Relaxed structures from a DFT study of the aqueous cleavage of the Si-H bond of Si(GeH3)(SiH3)(OH)-H (a cluster model of SiGe) by OH⁻; 3 further explicit waters

They can include metastable forms and fragments. Learned potentials proposed many of the starting structures.

The reactants' complex (1 Ge, 15 H, 5 O and 2 Si atoms, charge -1, singlet), relaxed in B3LYP-D4 in a continuum of water:
23
pbc="F F F"
O -0.232 -0.33 0.353
Si -0.939 0.452 -0.873
Si -2.071 2.403 -0.181
Ge 0.659 1.124 -2.543
H -1.947 -0.394 -1.593
O 2.387 -0.662 0.344
O -0.39 0.735 2.778
O -0.814 -2.827 0.938
O 1.948 -3.361 1.011
H 1.394 -0.502 0.321
H -2.694 3.098 -1.344
H -3.158 2.12 0.8
H -1.138 3.369 0.464
H 1.667 2.165 -1.997
H 1.503 -0.069 -3.06
H -0.011 1.766 -3.783
H 2.677 -0.551 -0.573
H 0.16 1.532 2.751
H -0.318 0.347 1.857
H -0.64 -1.859 0.721
H -1.236 -2.818 1.81
H 0.967 -3.289 1.032
H 2.225 -2.449 0.768

The products' complex (1 Ge, 15 H, 5 O and 2 Si atoms, charge -1, singlet), relaxed in B3LYP-D4 in a continuum of water:
23
pbc="F F F"
O 0.883 0.899 0.841
Si 0.786 0.051 -0.6
Si 1.724 1.531 -2.182
Ge 2.203 -1.889 -0.35
H -2.015 1.694 1.55
O -2.487 1.454 -1.541
O -0.257 -0.623 2.834
O -2.007 -1.565 0.968
O -0.699 -0.412 -0.987
H 0.537 0.407 1.627
H 1.758 0.909 -3.536
H 3.126 1.911 -1.844
H 0.943 2.797 -2.302
H 1.706 -2.827 0.783
H 3.676 -1.548 0
H 2.268 -2.768 -1.626
H -1.798 0.752 -1.328
H 0.322 -1.359 3.085
H -0.94 -1.027 2.237
H -1.539 -1.126 0.183
H -2.863 -1.118 1.036
H -2.669 1.876 -0.689
H -2.657 1.981 1.841

An intermediate (1 Ge, 15 H, 5 O and 2 Si atoms, charge -1, singlet), relaxed in B3LYP-D4 in a continuum of water:
23
pbc="F F F"
O 1.127 -1.2 -0.433
Si -0.212 -0.579 -1.298
Si -1.499 1.183 -0.425
Ge 1.471 1.244 -2.146
H -0.434 -0.902 -2.741
O -1.599 -1.802 1.978
O -1.2 -1.943 -0.692
O 0.153 -0.002 3.231
O 2.259 0.468 1.414
H 0.92 -2.026 0.033
H -0.753 1.887 0.657
H -1.743 2.196 -1.494
H -2.838 0.838 0.148
H 0.965 2.135 -3.342
H 2.035 2.354 -1.177
H 2.818 0.689 -2.747
H -2.499 -1.463 2.099
H -1.486 -1.872 0.992
H -2.063 -2.001 -1.126
H -0.439 -0.62 2.746
H 0.881 0.199 2.603
H 2.232 1.35 1.01
H 1.905 -0.129 0.71
